Relaxed structures: R-3m PtCoO2(11-20) on Fm-3m TaN(100)

2 cells of PtCoO2(11-20) on 6 of TaN(100), with [2-201] along [01-3]; the film is strained by +4.5% and −4.5% in the plane and +0.6% along its normal. The learned potential PET-MAD placed the film on the substrate, for up to three pairs of terminations. DFT then relaxed up to 6 Å on each side of the interface, with the rest of the substrate held and the rest of the film rigid, and the same atoms of each slab alone.

The interface (18 Co, 36 N, 36 O, 18 Pt and 36 Ta atoms), relaxed in r2SCAN+rVV10:
144
Lattice="3.1032 6.2063 0 -6.2063 6.2063 0 0 0 38.4" pbc="T T F"
N -0.277 3.003 6.762
N -3.381 6.106 6.762
N -0.277 6.106 6.762
N 2.826 6.106 6.762
N -3.381 9.209 6.762
N -0.277 9.209 6.762
Ta -1.831 4.551 7.123
Ta 1.272 4.551 7.123
Ta -4.934 7.654 7.123
Ta -1.831 7.654 7.123
Ta 1.273 7.654 7.123
Ta -1.831 10.757 7.123
Ta -0.238 3.025 9.049
Ta -3.341 6.128 9.049
Ta -0.238 6.128 9.049
Ta 2.865 6.128 9.049
Ta -3.341 9.231 9.049
Ta -0.238 9.231 9.049
N -1.789 4.58 9.3
N 1.314 4.579 9.3
N -4.892 7.683 9.3
N -1.789 7.683 9.3
N 1.314 7.683 9.3
N -1.789 10.786 9.3
N -0.301 3.011 11.303
N -3.404 6.114 11.303
N -0.301 6.114 11.303
N 2.802 6.114 11.303
N -3.404 9.217 11.303
N -0.301 9.217 11.303
Ta -1.844 4.565 11.515
Ta 1.259 4.565 11.515
Ta -4.947 7.668 11.515
Ta -1.844 7.668 11.515
Ta 1.259 7.668 11.515
Ta -1.844 10.771 11.515
Ta -0.214 2.957 13.537
Ta -3.266 6.103 13.48
Ta -3.164 9.192 13.533
N 1.462 4.483 13.6
Ta -0.217 5.963 13.57
Ta 2.831 6.252 13.635
N 1.134 7.742 13.587
Ta -0.414 9.268 13.556
N -1.837 4.454 13.703
N -1.694 7.522 13.731
N -4.761 7.676 13.676
N -1.846 10.965 13.692
Ta 1.195 4.599 15.735
Ta 1.463 7.618 15.718
N -3.467 9.229 15.724
N -0.101 9.174 15.732
N -0.241 3.019 15.751
N -3.337 6.117 15.777
Ta -4.971 7.599 15.829
Ta -1.754 10.643 15.844
Ta -1.793 4.615 15.869
N 2.903 5.98 15.937
N -0.274 6.196 15.891
Ta -1.804 7.785 15.903
N -1.726 4.452 17.877
N 1.168 4.536 17.86
N -4.936 7.733 17.872
N 1.467 7.67 17.86
Ta -3.277 9.188 17.92
Ta -0.312 9.198 17.924
N -1.692 10.808 18.024
N -1.903 7.593 18.075
Ta 2.84 6.035 18.273
Ta -0.214 6.187 18.256
Ta -0.243 3.002 18.841
Ta -3.36 6.108 18.828
O 2.24 5.214 20.194
O 0.378 6.999 20.191
Co -1.142 5.891 20.329
Co -5.551 6.325 20.338
Pt -2.688 2.856 20.397
O -2.735 4.956 20.392
O -3.959 7.258 20.396
Pt -4.002 9.357 20.394
Pt -0.241 3.005 21.719
Co 1.308 6.106 21.657
O -0.251 0.971 21.801
O -0.239 5.037 21.797
O -4.907 5.068 21.835
Co -3.346 6.105 21.836
O -1.789 7.146 21.83
Pt -1.793 9.21 21.896
Pt -2.552 2.986 23.212
O -2.585 5.062 23.222
O 2.055 5.093 23.154
Co -5.685 6.119 23.192
Co -1.007 6.1 23.19
O 0.566 7.122 23.154
O -4.103 7.153 23.221
Pt -4.138 9.229 23.212
O -0.228 0.941 24.609
Pt -0.242 3.005 24.585
O -4.924 5.076 24.61
O -0.262 5.068 24.607
Co -3.345 6.108 24.618
Co 1.308 6.107 24.586
O -1.767 7.142 24.61
Pt -1.794 9.212 24.612
Pt -2.57 3.006 26.024
O -2.594 5.076 26.025
O 2.061 5.076 26.025
Co -5.672 6.109 26.024
Co -1.017 6.109 26.024
O -4.096 7.143 26.024
O 0.559 7.143 26.024
Pt -4.122 9.213 26.024
O -0.217 0.928 27.43
Pt -0.243 3.007 27.401
O -4.92 5.087 27.433
O -0.266 5.087 27.433
Co -3.345 6.11 27.437
Co 1.31 6.11 27.437
O -1.769 7.135 27.43
Pt -1.794 9.213 27.401
Pt -2.569 3.009 28.785
O -2.591 5.086 28.844
O 2.063 5.086 28.844
Co -5.671 6.113 28.84
Co -1.016 6.113 28.84
O -4.093 7.14 28.842
O 0.561 7.14 28.842
Pt -4.121 9.216 28.785
Pt -0.24 3.011 30.225
Pt -1.792 9.217 30.225
O -0.249 0.949 30.252
O -4.889 5.072 30.254
O -0.234 5.072 30.254
Co -3.345 6.113 30.318
Co 1.31 6.113 30.318
O -1.801 7.155 30.252
Pt -2.565 3.011 31.472
Pt -4.116 9.217 31.472
O -2.509 5.01 31.629
O 2.146 5.009 31.629
Co -5.671 6.116 31.564
Co -1.016 6.116 31.564
O -4.178 7.218 31.629
O 0.477 7.218 31.629

The strained slab of R-3m PtCoO2(11-20) alone (18 Co, 36 O and 18 Pt atoms), relaxed in r2SCAN+rVV10:
72
Lattice="3.1032 6.2063 0 -6.2063 6.2063 0 0 0 25.6" pbc="T T F"
O -2.55 5.081 7.177
O 2.103 5.081 7.176
Co -5.688 6.164 7.233
Co -1.034 6.164 7.234
O -4.171 7.248 7.177
O 0.484 7.248 7.177
Pt -2.585 3.061 7.337
Pt -4.137 9.268 7.338
Co -3.361 6.164 8.505
Co 1.293 6.164 8.505
O -0.253 0.996 8.563
Pt -0.258 3.061 8.566
O -4.918 5.126 8.563
O -0.264 5.125 8.564
O -1.804 7.204 8.564
Pt -1.809 9.268 8.566
Pt -2.585 3.061 10.034
O -2.607 5.128 9.988
O 2.048 5.128 9.988
Co -5.688 6.165 9.981
Co -1.034 6.165 9.982
O -4.115 7.201 9.988
O 0.54 7.2 9.988
Pt -4.137 9.268 10.034
O -0.235 0.993 11.393
Pt -0.258 3.062 11.397
O -4.936 5.129 11.393
O -0.28 5.13 11.394
Co -3.361 6.164 11.387
Co 1.294 6.165 11.387
O -1.787 7.199 11.393
Pt -1.809 9.267 11.397
Pt -2.586 3.062 12.808
O -2.61 5.132 12.81
O 2.045 5.132 12.81
Co -5.688 6.165 12.809
Co -1.033 6.165 12.809
O -4.112 7.198 12.809
O 0.543 7.198 12.809
Pt -4.138 9.268 12.808
O -0.234 0.984 14.214
Pt -0.259 3.062 14.185
O -4.936 5.142 14.217
O -0.282 5.142 14.217
Co -3.361 6.165 14.222
Co 1.294 6.165 14.222
O -1.785 7.19 14.214
Pt -1.81 9.269 14.185
Pt -2.585 3.065 15.569
O -2.607 5.142 15.628
O 2.047 5.142 15.628
Co -5.687 6.169 15.624
Co -1.033 6.169 15.624
O -4.109 7.196 15.626
O 0.545 7.195 15.626
Pt -4.137 9.271 15.569
O -0.265 1.005 17.037
Pt -0.256 3.066 17.01
O -4.905 5.128 17.038
O -0.25 5.127 17.038
O -1.817 7.211 17.037
Pt -1.808 9.273 17.01
Co -3.361 6.169 17.102
Co 1.294 6.169 17.102
Pt -2.581 3.067 18.256
Co -5.687 6.172 18.349
Co -1.032 6.172 18.349
Pt -4.132 9.273 18.256
O -2.525 5.065 18.414
O 2.13 5.065 18.414
O -4.194 7.274 18.414
O 0.461 7.274 18.414
